Relaxed structures from a DFT study of Ir(EtCp)(chd) adsorbed on Ir(211) precovered with 7.7 O per nm²

They can include metastable forms and reference structures, such as a clean host or a free molecule. Learned potentials proposed many of the starting structures, and made any amorphous part.

A slab (Ir120O14), relaxed in rev-vdW-DF2 with the first 60 atoms held:
134
Lattice="13.643 0 0 -2.7286 13.3674 0 0 0 25" pbc="T T F"
Ir 6.822 0 6
Ir -0.273 1.337 6
Ir 6.276 2.674 6
Ir -0.819 4.01 6
Ir 5.73 5.347 6
Ir -1.364 6.684 6
Ir 5.184 8.02 6
Ir -1.91 9.357 6
Ir 4.639 10.694 6
Ir -2.456 12.031 6
Ir 2.183 0.446 6.788
Ir 8.732 1.782 6.788
Ir 1.637 3.119 6.788
Ir 8.186 4.456 6.788
Ir 1.091 5.792 6.788
Ir 7.64 7.129 6.788
Ir 0.546 8.466 6.788
Ir 7.094 9.803 6.788
Ir 0 11.139 6.788
Ir 6.549 12.476 6.788
Ir 11.187 0.891 7.575
Ir 4.093 2.228 7.575
Ir 10.642 3.565 7.575
Ir 3.547 4.901 7.575
Ir 10.096 6.238 7.575
Ir 3.002 7.575 7.575
Ir 9.55 8.912 7.575
Ir 2.456 10.248 7.575
Ir 9.004 11.585 7.575
Ir 1.91 12.922 7.575
Ir 0 0 8.363
Ir 6.549 1.337 8.363
Ir -0.546 2.674 8.363
Ir 6.003 4.01 8.363
Ir -1.091 5.347 8.363
Ir 5.457 6.684 8.363
Ir -1.637 8.02 8.363
Ir 4.912 9.357 8.363
Ir -2.183 10.694 8.363
Ir 4.366 12.031 8.363
Ir 9.004 0.446 9.151
Ir 1.91 1.782 9.151
Ir 8.459 3.119 9.151
Ir 1.364 4.456 9.151
Ir 7.913 5.792 9.151
Ir 0.819 7.129 9.151
Ir 7.367 8.466 9.151
Ir 0.273 9.803 9.151
Ir 6.822 11.139 9.151
Ir -0.273 12.476 9.151
Ir 4.366 0.891 9.938
Ir 10.914 2.228 9.938
Ir 3.82 3.565 9.938
Ir 10.369 4.901 9.938
Ir 3.274 6.238 9.938
Ir 9.823 7.575 9.938
Ir 2.729 8.912 9.938
Ir 9.277 10.248 9.938
Ir 2.183 11.585 9.938
Ir 8.732 12.922 9.938
Ir 13.345 1.324 10.71
Ir 6.254 2.67 10.697
Ir 12.794 4.012 10.711
Ir 5.702 5.351 10.714
Ir 12.254 6.672 10.717
Ir 5.16 8.008 10.71
Ir 11.711 9.353 10.697
Ir 4.608 10.696 10.711
Ir 11.159 12.034 10.714
Ir 4.069 13.356 10.717
Ir 2.172 0.444 11.448
Ir 1.076 5.788 11.441
Ir 7.628 7.127 11.448
Ir 6.534 12.472 11.441
Ir 8.708 1.772 11.49
Ir 1.609 3.116 11.499
Ir 8.152 4.456 11.482
Ir 0.522 8.455 11.491
Ir 7.067 9.8 11.499
Ir -0.034 11.14 11.482
Ir 11.181 0.889 12.3
Ir 4.086 2.231 12.291
Ir 10.655 3.569 12.3
Ir 3.552 4.904 12.307
Ir 10.095 6.229 12.297
Ir 2.994 7.573 12.3
Ir 9.544 8.915 12.291
Ir 2.469 10.253 12.299
Ir 9.008 11.587 12.306
Ir 1.91 12.913 12.298
Ir 6.534 1.361 13.083
Ir 13.083 2.671 13.069
Ir 6.008 3.983 13.084
Ir 11.991 8.045 13.083
Ir 4.897 9.354 13.069
Ir -2.178 10.666 13.085
Ir 12.525 5.344 13.166
Ir 5.426 6.672 13.168
Ir 4.339 12.028 13.166
Ir 10.884 13.355 13.169
Ir 8.981 0.461 13.81
Ir 1.902 1.82 13.821
Ir 8.455 3.118 13.771
Ir 1.37 4.418 13.823
Ir 7.903 5.761 13.81
Ir 0.795 7.144 13.809
Ir 7.36 8.504 13.821
Ir 0.269 9.802 13.771
Ir 6.827 11.102 13.822
Ir -0.282 12.444 13.81
Ir 4.446 0.902 14.664
Ir 10.903 2.19 14.658
Ir 3.835 3.548 14.666
Ir 10.302 4.925 14.667
Ir 3.264 6.257 14.671
Ir 9.903 7.584 14.664
Ir 2.716 8.876 14.659
Ir 9.292 10.232 14.667
Ir 2.116 11.606 14.668
Ir 8.722 12.941 14.671
O 1.148 0.246 14.867
O 0.042 5.566 14.876
O 6.605 6.93 14.867
O 5.5 12.25 14.875
O 10.967 3.633 15.937
O 2.778 10.316 15.941
O 11.422 0.948 16.037
O 4.475 2.312 15.993
O 3.874 4.96 15.974
O 10.347 6.29 16.03
O 3.235 7.632 16.036
O 9.933 8.995 15.992
O 9.333 11.645 15.974
O 2.165 12.974 16.027

A slab (Ir120O14), relaxed in rev-vdW-DF2 with the first 60 atoms held:
134
Lattice="13.643 0 0 -2.7286 13.3674 0 0 0 25" pbc="T T F"
Ir 6.822 0 6
Ir -0.273 1.337 6
Ir 6.276 2.674 6
Ir -0.819 4.01 6
Ir 5.73 5.347 6
Ir -1.364 6.684 6
Ir 5.184 8.02 6
Ir -1.91 9.357 6
Ir 4.639 10.694 6
Ir -2.456 12.031 6
Ir 2.183 0.446 6.788
Ir 8.732 1.782 6.788
Ir 1.637 3.119 6.788
Ir 8.186 4.456 6.788
Ir 1.091 5.792 6.788
Ir 7.64 7.129 6.788
Ir 0.546 8.466 6.788
Ir 7.094 9.803 6.788
Ir 0 11.139 6.788
Ir 6.549 12.476 6.788
Ir 11.187 0.891 7.575
Ir 4.093 2.228 7.575
Ir 10.642 3.565 7.575
Ir 3.547 4.901 7.575
Ir 10.096 6.238 7.575
Ir 3.002 7.575 7.575
Ir 9.55 8.912 7.575
Ir 2.456 10.248 7.575
Ir 9.004 11.585 7.575
Ir 1.91 12.922 7.575
Ir 0 0 8.363
Ir 6.549 1.337 8.363
Ir -0.546 2.674 8.363
Ir 6.003 4.01 8.363
Ir -1.091 5.347 8.363
Ir 5.457 6.684 8.363
Ir -1.637 8.02 8.363
Ir 4.912 9.357 8.363
Ir -2.183 10.694 8.363
Ir 4.366 12.031 8.363
Ir 9.004 0.446 9.151
Ir 1.91 1.782 9.151
Ir 8.459 3.119 9.151
Ir 1.364 4.456 9.151
Ir 7.913 5.792 9.151
Ir 0.819 7.129 9.151
Ir 7.367 8.466 9.151
Ir 0.273 9.803 9.151
Ir 6.822 11.139 9.151
Ir -0.273 12.476 9.151
Ir 4.366 0.891 9.938
Ir 10.914 2.228 9.938
Ir 3.82 3.565 9.938
Ir 10.369 4.901 9.938
Ir 3.274 6.238 9.938
Ir 9.823 7.575 9.938
Ir 2.729 8.912 9.938
Ir 9.277 10.248 9.938
Ir 2.183 11.585 9.938
Ir 8.732 12.922 9.938
Ir 6.798 0.005 10.744
Ir 13.345 1.326 10.703
Ir 6.255 2.67 10.7
Ir 12.816 4.016 10.694
Ir 5.704 5.342 10.748
Ir 12.257 6.673 10.715
Ir 5.159 8.003 10.705
Ir 11.711 9.353 10.695
Ir 4.608 10.697 10.711
Ir 11.154 12.035 10.712
Ir 2.163 0.441 11.442
Ir 1.079 5.783 11.445
Ir 7.63 7.127 11.436
Ir 6.533 12.472 11.433
Ir 8.719 1.777 11.49
Ir 1.606 3.114 11.497
Ir 8.161 4.458 11.477
Ir 0.522 8.455 11.492
Ir 7.068 9.799 11.495
Ir -0.037 11.144 11.48
Ir 11.182 0.889 12.297
Ir 4.056 2.223 12.298
Ir 10.652 3.57 12.29
Ir 3.561 4.88 12.305
Ir 10.091 6.232 12.292
Ir 3.013 7.573 12.288
Ir 9.534 8.912 12.289
Ir 2.461 10.263 12.28
Ir 8.993 11.58 12.299
Ir 1.908 12.921 12.307
Ir 13.075 2.673 13.059
Ir 12.525 5.354 13.135
Ir 11.984 8.041 13.07
Ir 4.9 9.349 13.067
Ir 11.456 10.663 13.084
Ir 6.518 1.315 13.167
Ir 5.975 4.024 13.156
Ir 5.447 6.684 13.171
Ir 4.34 12.027 13.166
Ir 10.867 13.344 13.154
Ir 9.018 0.415 13.803
Ir 1.844 1.792 13.814
Ir 8.538 3.136 13.807
Ir 1.345 4.418 13.814
Ir 7.922 5.825 13.803
Ir 0.847 7.163 13.847
Ir 7.345 8.501 13.818
Ir 0.226 9.813 13.772
Ir 6.807 11.1 13.821
Ir -0.31 12.438 13.806
O 6.736 2.778 14.615
Ir 3.223 6.337 14.622
Ir 2.674 8.85 14.585
Ir 4.322 0.857 14.703
Ir 10.901 2.187 14.654
Ir 3.722 3.457 14.664
Ir 10.302 4.931 14.657
Ir 9.909 7.605 14.662
Ir 9.29 10.24 14.666
Ir 2.094 11.602 14.661
Ir 8.733 12.906 14.672
O 1.09 0.211 14.867
O 0.009 5.595 14.853
O 6.589 6.941 14.897
O 5.478 12.234 14.891
O 3.856 5.067 15.837
O 10.982 3.637 15.927
O 2.821 10.194 15.881
O 11.473 0.959 16.005
O 10.397 6.291 16.006
O 9.935 8.996 15.995
O 9.305 11.633 16.002
O 4.217 2.255 16.067
O 2.079 12.921 16.06

A slab (Ir120O14), relaxed in rev-vdW-DF2 with the first 60 atoms held:
134
Lattice="13.643 0 0 -2.7286 13.3674 0 0 0 25" pbc="T T F"
Ir 6.822 0 6
Ir -0.273 1.337 6
Ir 6.276 2.674 6
Ir -0.819 4.01 6
Ir 5.73 5.347 6
Ir -1.364 6.684 6
Ir 5.184 8.02 6
Ir -1.91 9.357 6
Ir 4.639 10.694 6
Ir -2.456 12.031 6
Ir 2.183 0.446 6.788
Ir 8.732 1.782 6.788
Ir 1.637 3.119 6.788
Ir 8.186 4.456 6.788
Ir 1.091 5.792 6.788
Ir 7.64 7.129 6.788
Ir 0.546 8.466 6.788
Ir 7.094 9.803 6.788
Ir 0 11.139 6.788
Ir 6.549 12.476 6.788
Ir 11.187 0.891 7.575
Ir 4.093 2.228 7.575
Ir 10.642 3.565 7.575
Ir 3.547 4.901 7.575
Ir 10.096 6.238 7.575
Ir 3.002 7.575 7.575
Ir 9.55 8.912 7.575
Ir 2.456 10.248 7.575
Ir 9.004 11.585 7.575
Ir 1.91 12.922 7.575
Ir 0 0 8.363
Ir 6.549 1.337 8.363
Ir -0.546 2.674 8.363
Ir 6.003 4.01 8.363
Ir -1.091 5.347 8.363
Ir 5.457 6.684 8.363
Ir -1.637 8.02 8.363
Ir 4.912 9.357 8.363
Ir -2.183 10.694 8.363
Ir 4.366 12.031 8.363
Ir 9.004 0.446 9.151
Ir 1.91 1.782 9.151
Ir 8.459 3.119 9.151
Ir 1.364 4.456 9.151
Ir 7.913 5.792 9.151
Ir 0.819 7.129 9.151
Ir 7.367 8.466 9.151
Ir 0.273 9.803 9.151
Ir 6.822 11.139 9.151
Ir -0.273 12.476 9.151
Ir 4.366 0.891 9.938
Ir 10.914 2.228 9.938
Ir 3.82 3.565 9.938
Ir 10.369 4.901 9.938
Ir 3.274 6.238 9.938
Ir 9.823 7.575 9.938
Ir 2.729 8.912 9.938
Ir 9.277 10.248 9.938
Ir 2.183 11.585 9.938
Ir 8.732 12.922 9.938
Ir 6.79 0.001 10.746
Ir 13.346 1.333 10.696
Ir 6.249 2.668 10.702
Ir 12.81 4.016 10.698
Ir 5.706 5.336 10.747
Ir 12.253 6.67 10.712
Ir 5.159 8.004 10.711
Ir 11.708 9.352 10.699
Ir 4.604 10.699 10.713
Ir 11.16 12.024 10.703
Ir 1.077 5.789 11.437
Ir 7.627 7.128 11.441
Ir 6.536 12.472 11.437
Ir 2.153 0.44 11.469
Ir 8.717 1.776 11.483
Ir 1.604 3.122 11.484
Ir 8.162 4.455 11.48
Ir 0.519 8.452 11.485
Ir 7.059 9.796 11.495
Ir -0.032 11.132 11.465
Ir 11.177 0.89 12.287
Ir 4.069 2.223 12.299
Ir 10.654 3.572 12.297
Ir 3.552 4.895 12.31
Ir 10.09 6.235 12.29
Ir 2.994 7.579 12.3
Ir 9.537 8.913 12.289
Ir 2.462 10.252 12.299
Ir 8.996 11.578 12.293
Ir 1.916 12.924 12.309
Ir 13.09 2.642 13.065
Ir 12.524 5.343 13.148
Ir 11.987 8.052 13.075
Ir 4.893 9.354 13.073
Ir -2.181 10.697 13.093
Ir 10.908 13.358 13.089
Ir 6.524 1.318 13.167
Ir 5.974 4.017 13.163
Ir 5.425 6.673 13.172
Ir 4.341 12.029 13.177
Ir 9.029 0.418 13.807
Ir 1.864 1.776 13.767
Ir 8.534 3.124 13.807
Ir 1.327 4.431 13.803
Ir 7.921 5.824 13.803
Ir 0.789 7.149 13.812
Ir 7.349 8.505 13.819
Ir 0.257 9.792 13.771
Ir 6.823 11.096 13.823
Ir -0.318 12.457 13.764
Ir 10.914 2.173 14.647
O 6.731 2.764 14.624
Ir 4.233 0.839 14.673
Ir 3.69 3.56 14.675
Ir 10.289 4.935 14.654
Ir 3.246 6.244 14.672
Ir 9.906 7.606 14.661
Ir 2.712 8.883 14.659
Ir 9.305 10.254 14.665
Ir 2.083 11.583 14.666
Ir 8.832 12.928 14.661
O 0.002 5.584 14.873
O 6.584 6.941 14.883
O 5.508 12.238 14.89
O 10.977 3.634 15.911
O 11.543 0.973 16
O 4.203 2.249 15.994
O 3.723 4.937 16.022
O 10.388 6.292 16.007
O 3.253 7.637 16.021
O 9.935 9.001 15.99
O 2.741 10.308 15.957
O 9.38 11.652 15.995
O 2 12.937 16.042

A slab (C13H17Ir121O14), relaxed in rev-vdW-DF2 with the first 60 atoms held:
165
Lattice="13.643 0 0 -2.7286 13.3674 0 0 0 30" pbc="T T F"
Ir 6.822 0 6
Ir -0.273 1.337 6
Ir 6.276 2.674 6
Ir -0.819 4.01 6
Ir 5.73 5.347 6
Ir -1.364 6.684 6
Ir 5.184 8.02 6
Ir -1.91 9.357 6
Ir 4.639 10.694 6
Ir -2.456 12.031 6
Ir 2.183 0.446 6.788
Ir 8.732 1.782 6.788
Ir 1.637 3.119 6.788
Ir 8.186 4.456 6.788
Ir 1.091 5.792 6.788
Ir 7.64 7.129 6.788
Ir 0.546 8.466 6.788
Ir 7.094 9.803 6.788
Ir 0 11.139 6.788
Ir 6.549 12.476 6.788
Ir 11.187 0.891 7.575
Ir 4.093 2.228 7.575
Ir 10.642 3.565 7.575
Ir 3.547 4.901 7.575
Ir 10.096 6.238 7.575
Ir 3.002 7.575 7.575
Ir 9.55 8.912 7.575
Ir 2.456 10.248 7.575
Ir 9.004 11.585 7.575
Ir 1.91 12.922 7.575
Ir 0 0 8.363
Ir 6.549 1.337 8.363
Ir -0.546 2.674 8.363
Ir 6.003 4.01 8.363
Ir -1.091 5.347 8.363
Ir 5.457 6.684 8.363
Ir -1.637 8.02 8.363
Ir 4.912 9.357 8.363
Ir -2.183 10.694 8.363
Ir 4.366 12.031 8.363
Ir 9.004 0.446 9.151
Ir 1.91 1.782 9.151
Ir 8.459 3.119 9.151
Ir 1.364 4.456 9.151
Ir 7.913 5.792 9.151
Ir 0.819 7.129 9.151
Ir 7.367 8.466 9.151
Ir 0.273 9.803 9.151
Ir 6.822 11.139 9.151
Ir -0.273 12.476 9.151
Ir 4.366 0.891 9.938
Ir 10.914 2.228 9.938
Ir 3.82 3.565 9.938
Ir 10.369 4.901 9.938
Ir 3.274 6.238 9.938
Ir 9.823 7.575 9.938
Ir 2.729 8.912 9.938
Ir 9.277 10.248 9.938
Ir 2.183 11.585 9.938
Ir 8.732 12.922 9.938
Ir 13.354 1.324 10.712
Ir 6.25 2.685 10.724
Ir 12.801 4.019 10.721
Ir 5.709 5.34 10.705
Ir -1.36 6.678 10.71
Ir 5.186 8.012 10.718
Ir 11.709 9.368 10.716
Ir 4.624 10.686 10.716
Ir 11.177 12.021 10.716
Ir 4.07 13.364 10.703
Ir 2.163 0.453 11.481
Ir 8.699 1.798 11.496
Ir 1.613 3.126 11.482
Ir 8.172 4.451 11.48
Ir 1.094 5.806 11.476
Ir 7.613 7.095 11.507
Ir 0.541 8.46 11.486
Ir 7.076 9.802 11.477
Ir 0.003 11.136 11.481
Ir 6.516 12.478 11.489
Ir 11.179 0.891 12.255
Ir 4.082 2.24 12.271
Ir 10.639 3.572 12.27
Ir 3.519 4.894 12.284
Ir 10.122 6.262 12.306
Ir 3.015 7.573 12.278
Ir 9.548 8.925 12.317
Ir 2.465 10.253 12.27
Ir 9.025 11.588 12.287
Ir 1.888 12.92 12.298
Ir 11.986 8.041 13.038
Ir 6.521 1.326 13.054
Ir 13.038 2.657 13.062
Ir 5.378 6.766 13.125
Ir 4.892 9.37 13.143
Ir 4.384 12.042 13.123
Ir 10.863 13.366 13.125
Ir 5.924 3.923 13.161
Ir 12.501 5.359 13.161
Ir 11.426 10.655 13.158
Ir 8.936 0.457 13.822
Ir 1.844 1.815 13.85
Ir 7.364 8.445 13.797
Ir 6.786 11.226 13.794
Ir 8.358 3.075 13.936
Ir 1.29 4.458 13.878
Ir 8.053 5.781 13.867
Ir 0.801 7.128 13.884
Ir 0.344 9.815 13.878
Ir -0.224 12.497 13.902
O 6.159 5.469 14.464
Ir 4.401 0.883 14.567
Ir 2.781 8.992 14.645
Ir 9.11 10.295 14.596
Ir 2.263 11.656 14.627
Ir 8.656 12.9 14.569
Ir 11.079 2.219 14.677
Ir 3.769 3.575 14.674
Ir 10.42 4.815 14.66
Ir 3.281 6.221 14.677
Ir 9.729 7.695 14.664
O 1.06 0.217 14.849
O -0.08 5.586 14.895
O -1.106 10.891 14.852
O 8.883 1.707 15.351
O 1.779 3.171 15.371
O 8.46 4.502 15.401
O 0.809 8.524 15.387
Ir 4.756 10.642 15.51
O 10.626 6.432 15.782
O 11.649 0.762 15.944
O 4.575 2.195 15.892
O 11.291 3.674 15.939
O 3.501 7.704 15.901
C 7.077 8.335 15.897
O 3.938 5.001 15.999
H 6.399 7.502 16.125
C 8.512 8.17 16.394
C 6.617 9.703 16.375
H -1.793 9.108 16.459
C 7.931 10.461 16.461
H 4.526 13.343 16.483
C 2.551 12.348 16.641
C 9.007 9.538 16.707
C 4.027 12.404 16.742
H 2.134 13.361 16.752
H 7.959 11.461 16.904
H 8.729 7.357 17.101
H 2.114 9.296 17.214
H 6.299 9.573 17.427
H 0.807 11.29 17.387
C 11.421 9.009 17.468
H 10.406 10.93 17.499
C 4.728 11.429 17.506
H 11.227 7.943 17.646
C 10.163 9.86 17.619
C 4.058 10.161 17.586
C 1.868 11.429 17.648
C 2.572 10.085 17.827
H 5.721 11.631 17.911
H 4.607 9.304 17.981
H -1.459 9.341 18.188
H 1.88 11.975 18.612
H 9.774 9.751 18.652
H 2.442 9.739 18.87

A slab (C13H17Ir121O14), relaxed in rev-vdW-DF2 with the first 60 atoms held:
165
Lattice="13.643 0 0 -2.7286 13.3674 0 0 0 30" pbc="T T F"
Ir 6.822 0 6
Ir -0.273 1.337 6
Ir 6.276 2.674 6
Ir -0.819 4.01 6
Ir 5.73 5.347 6
Ir -1.364 6.684 6
Ir 5.184 8.02 6
Ir -1.91 9.357 6
Ir 4.639 10.694 6
Ir -2.456 12.031 6
Ir 2.183 0.446 6.788
Ir 8.732 1.782 6.788
Ir 1.637 3.119 6.788
Ir 8.186 4.456 6.788
Ir 1.091 5.792 6.788
Ir 7.64 7.129 6.788
Ir 0.546 8.466 6.788
Ir 7.094 9.803 6.788
Ir 0 11.139 6.788
Ir 6.549 12.476 6.788
Ir 11.187 0.891 7.575
Ir 4.093 2.228 7.575
Ir 10.642 3.565 7.575
Ir 3.547 4.901 7.575
Ir 10.096 6.238 7.575
Ir 3.002 7.575 7.575
Ir 9.55 8.912 7.575
Ir 2.456 10.248 7.575
Ir 9.004 11.585 7.575
Ir 1.91 12.922 7.575
Ir 0 0 8.363
Ir 6.549 1.337 8.363
Ir -0.546 2.674 8.363
Ir 6.003 4.01 8.363
Ir -1.091 5.347 8.363
Ir 5.457 6.684 8.363
Ir -1.637 8.02 8.363
Ir 4.912 9.357 8.363
Ir -2.183 10.694 8.363
Ir 4.366 12.031 8.363
Ir 9.004 0.446 9.151
Ir 1.91 1.782 9.151
Ir 8.459 3.119 9.151
Ir 1.364 4.456 9.151
Ir 7.913 5.792 9.151
Ir 0.819 7.129 9.151
Ir 7.367 8.466 9.151
Ir 0.273 9.803 9.151
Ir 6.822 11.139 9.151
Ir -0.273 12.476 9.151
Ir 4.366 0.891 9.938
Ir 10.914 2.228 9.938
Ir 3.82 3.565 9.938
Ir 10.369 4.901 9.938
Ir 3.274 6.238 9.938
Ir 9.823 7.575 9.938
Ir 2.729 8.912 9.938
Ir 9.277 10.248 9.938
Ir 2.183 11.585 9.938
Ir 8.732 12.922 9.938
Ir 13.357 1.323 10.714
Ir 6.253 2.671 10.708
Ir 12.799 4.016 10.72
Ir 5.711 5.342 10.704
Ir 12.255 6.67 10.715
Ir 5.179 8.016 10.697
Ir 11.711 9.366 10.734
Ir 4.618 10.685 10.719
Ir 11.169 12.024 10.745
Ir 4.081 13.36 10.704
Ir 2.192 0.457 11.44
Ir 1.09 5.793 11.447
Ir 8.707 1.786 11.537
Ir 1.618 3.123 11.485
Ir 8.163 4.447 11.47
Ir 7.618 7.118 11.494
Ir 0.524 8.453 11.493
Ir 7.068 9.815 11.52
Ir -0.018 11.138 11.512
Ir 6.512 12.477 11.488
Ir 11.187 0.9 12.258
Ir 4.081 2.234 12.27
Ir 10.63 3.576 12.286
Ir 3.533 4.896 12.285
Ir 10.119 6.257 12.304
Ir 3.008 7.572 12.288
Ir 9.534 8.887 12.316
Ir 2.462 10.245 12.251
Ir 9.024 11.594 12.296
Ir 1.919 12.91 12.305
Ir 6.54 1.322 13.049
Ir 13.61 0.002 13.145
Ir 13.073 2.676 13.068
Ir 5.954 4.002 13.092
Ir 5.434 6.673 13.059
Ir -1.638 8.062 13.073
Ir 4.87 9.344 13.146
Ir 4.317 12.019 13.14
Ir 12.493 5.354 13.189
Ir -2.128 10.686 13.153
Ir 7.841 5.777 13.797
Ir 0.825 7.097 13.771
Ir 7.331 8.435 13.796
Ir 0.299 9.771 13.818
Ir 6.789 11.157 13.828
Ir -0.24 12.562 13.793
Ir 8.9 0.396 13.856
Ir 1.855 1.804 13.878
Ir 8.338 3.198 13.876
Ir 1.32 4.443 13.875
Ir 4.422 0.902 14.565
Ir 2.759 8.881 14.647
Ir 8.675 12.935 14.56
Ir 3.914 3.618 14.658
Ir 10.363 4.87 14.658
Ir 3.383 6.31 14.688
Ir 9.684 7.601 14.657
Ir 9.109 10.245 14.717
Ir 2.15 11.645 14.682
Ir 11.274 2.332 14.765
O 1.073 0.163 14.89
O -0.025 5.639 14.898
O 10.977 10.702 15.028
O 9.162 1.894 15.152
O 1.831 3.173 15.36
O 8.289 4.587 15.368
O 6.782 12.552 15.382
O 1.27 10.019 15.582
Ir 4.744 10.485 15.557
O 10.632 6.427 15.831
O 11.868 0.852 15.894
O 4.61 2.204 15.899
C 7.021 8.189 15.889
O 11.226 3.757 16.017
O 4.055 5.05 15.966
H 6.34 7.35 16.077
O 3.107 7.611 16.098
C 8.444 7.995 16.393
C 6.562 9.533 16.423
H 4.648 13.203 16.389
C 7.877 10.286 16.531
H 11.806 8.98 16.584
C 2.634 12.343 16.692
C 4.109 12.311 16.718
H 5.02 0.019 16.759
C 8.94 9.344 16.767
H 7.911 11.275 16.992
H 8.65 7.151 17.065
H 2.058 9.357 17.506
H 6.249 9.361 17.47
C 4.794 11.347 17.513
C 11.357 8.835 17.578
H 10.296 10.723 17.642
H 0.889 11.453 17.639
H 11.19 7.76 17.722
C 10.071 9.647 17.717
C 4.065 10.123 17.681
C 1.972 11.536 17.803
H 5.81 11.526 17.867
C 2.602 10.158 18.022
H 4.584 9.251 18.085
H -1.557 9.172 18.33
H 9.651 9.492 18.731
H 2.106 12.139 18.721
H 2.542 9.896 19.096

A slab (C13H17Ir121O14), relaxed in rev-vdW-DF2 with the first 60 atoms held:
165
Lattice="13.643 0 0 -2.7286 13.3674 0 0 0 30" pbc="T T F"
Ir 6.822 0 6
Ir -0.273 1.337 6
Ir 6.276 2.674 6
Ir -0.819 4.01 6
Ir 5.73 5.347 6
Ir -1.364 6.684 6
Ir 5.184 8.02 6
Ir -1.91 9.357 6
Ir 4.639 10.694 6
Ir -2.456 12.031 6
Ir 2.183 0.446 6.788
Ir 8.732 1.782 6.788
Ir 1.637 3.119 6.788
Ir 8.186 4.456 6.788
Ir 1.091 5.792 6.788
Ir 7.64 7.129 6.788
Ir 0.546 8.466 6.788
Ir 7.094 9.803 6.788
Ir 0 11.139 6.788
Ir 6.549 12.476 6.788
Ir 11.187 0.891 7.575
Ir 4.093 2.228 7.575
Ir 10.642 3.565 7.575
Ir 3.547 4.901 7.575
Ir 10.096 6.238 7.575
Ir 3.002 7.575 7.575
Ir 9.55 8.912 7.575
Ir 2.456 10.248 7.575
Ir 9.004 11.585 7.575
Ir 1.91 12.922 7.575
Ir 0 0 8.363
Ir 6.549 1.337 8.363
Ir -0.546 2.674 8.363
Ir 6.003 4.01 8.363
Ir -1.091 5.347 8.363
Ir 5.457 6.684 8.363
Ir -1.637 8.02 8.363
Ir 4.912 9.357 8.363
Ir -2.183 10.694 8.363
Ir 4.366 12.031 8.363
Ir 9.004 0.446 9.151
Ir 1.91 1.782 9.151
Ir 8.459 3.119 9.151
Ir 1.364 4.456 9.151
Ir 7.913 5.792 9.151
Ir 0.819 7.129 9.151
Ir 7.367 8.466 9.151
Ir 0.273 9.803 9.151
Ir 6.822 11.139 9.151
Ir -0.273 12.476 9.151
Ir 4.366 0.891 9.938
Ir 10.914 2.228 9.938
Ir 3.82 3.565 9.938
Ir 10.369 4.901 9.938
Ir 3.274 6.238 9.938
Ir 9.823 7.575 9.938
Ir 2.729 8.912 9.938
Ir 9.277 10.248 9.938
Ir 2.183 11.585 9.938
Ir 8.732 12.922 9.938
Ir 6.796 0.003 10.715
Ir 13.355 1.331 10.733
Ir 6.263 2.652 10.711
Ir 12.806 4.005 10.708
Ir 5.707 5.351 10.698
Ir 12.257 6.688 10.719
Ir 5.177 8.008 10.702
Ir 11.713 9.358 10.727
Ir 4.624 10.691 10.709
Ir 11.175 12.023 10.734
Ir 2.153 0.447 11.491
Ir 8.727 1.789 11.473
Ir 1.626 3.118 11.495
Ir 8.156 4.462 11.474
Ir 1.076 5.795 11.482
Ir 7.626 7.116 11.475
Ir 0.543 8.459 11.482
Ir 7.064 9.787 11.487
Ir 0.002 11.142 11.487
Ir 6.519 12.487 11.504
Ir 11.181 0.924 12.244
Ir 4.089 2.238 12.254
Ir 10.63 3.579 12.281
Ir 3.531 4.897 12.278
Ir 10.102 6.262 12.294
Ir 3.021 7.572 12.276
Ir 9.55 8.895 12.328
Ir 2.432 10.229 12.276
Ir 9.003 11.559 12.283
Ir 1.922 12.928 12.284
Ir 5.962 4.022 13.034
Ir 6.503 1.322 13.124
Ir 13.051 2.682 13.145
Ir 12.499 5.334 13.069
Ir 5.445 6.681 13.097
Ir 11.972 8.004 13.132
Ir 4.901 9.354 13.121
Ir 11.414 10.67 13.13
Ir 4.373 11.999 13.105
Ir -2.691 13.354 13.13
Ir 7.847 5.775 13.821
Ir 7.333 8.413 13.81
Ir 6.778 11.181 13.79
Ir 8.99 0.441 13.918
Ir 1.884 1.819 13.9
Ir 8.373 3.158 13.857
Ir 1.337 4.466 13.885
Ir 0.851 7.089 13.866
Ir 0.382 9.825 13.941
Ir -0.216 12.501 13.875
Ir 4.326 0.888 14.535
Ir 8.674 12.938 14.536
Ir 10.83 2.26 14.615
Ir 3.341 6.19 14.641
Ir 2.824 8.999 14.644
Ir 9.102 10.247 14.596
Ir 2.262 11.6 14.632
Ir 4.026 3.637 14.686
Ir 10.496 4.91 14.672
Ir 9.681 7.617 14.682
O -0.543 8.233 14.826
O -1.139 10.925 14.825
O 7.543 1.554 14.859
O 0.48 2.897 14.882
O 10.506 13.2 15.056
O 8.314 4.571 15.336
O 2.42 0.515 15.392
O 1.281 5.814 15.386
Ir 4.775 10.655 15.514
O 10.137 0.602 15.709
O 4.74 2.237 15.849
O 10.582 6.42 15.887
O 3.463 7.721 15.889
C 7.039 8.323 15.918
O 11.098 3.562 15.976
O 4.135 5.014 16.002
H 6.352 7.501 16.156
C 8.471 8.151 16.413
C 6.595 9.704 16.382
C 7.914 10.447 16.447
H 4.464 13.328 16.511
H -1.797 9.08 16.585
C 2.503 12.32 16.647
C 8.978 9.518 16.711
H 2.076 13.328 16.744
C 3.975 12.381 16.755
H 7.953 11.456 16.867
H 8.685 7.34 17.123
H 2.082 9.288 17.103
H 6.289 9.586 17.439
H 0.761 11.267 17.406
H 10.369 10.923 17.489
C 4.679 11.401 17.515
C 11.366 8.999 17.57
C 10.112 9.861 17.643
C 4.021 10.127 17.571
C 1.829 11.39 17.647
H 11.153 7.937 17.751
C 2.527 10.039 17.776
H 5.661 11.61 17.942
H 4.57 9.27 17.966
H -1.552 9.335 18.328
H 1.867 11.911 18.624
H 9.685 9.799 18.666
H 2.367 9.63 18.791
